Relaxed structures from a DFT study of gaseous Au(OH); name: hydroxogold

They can include metastable forms and fragments. An ion may have rearranged or come apart. Learned potentials proposed many of the starting structures.

The neutral form of Au(OH) (1 Au, 1 H and 1 O atoms, singlet), relaxed in ωB97X-D3(BJ):
3
pbc="F F F"
Au -0.638 0.407 -1.213
O 0.015 0.171 0.621
H 0.623 -0.577 0.593

The cation of Au(OH) (1 Au, 1 H and 1 O atoms, charge +1, doublet), relaxed in ωB97X-D3(BJ):
3
pbc="F F F"
Au -0.667 0.403 -1.317
O -0.005 0.146 0.581
H 0.672 -0.549 0.736

The anion of Au(OH) (1 Au, 1 H and 1 O atoms, charge -1, doublet), relaxed in ωB97X-D3(BJ):
3
pbc="F F F"
Au -0.659 0.417 -1.296
O 0.019 0.157 0.688
H 0.64 -0.574 0.608
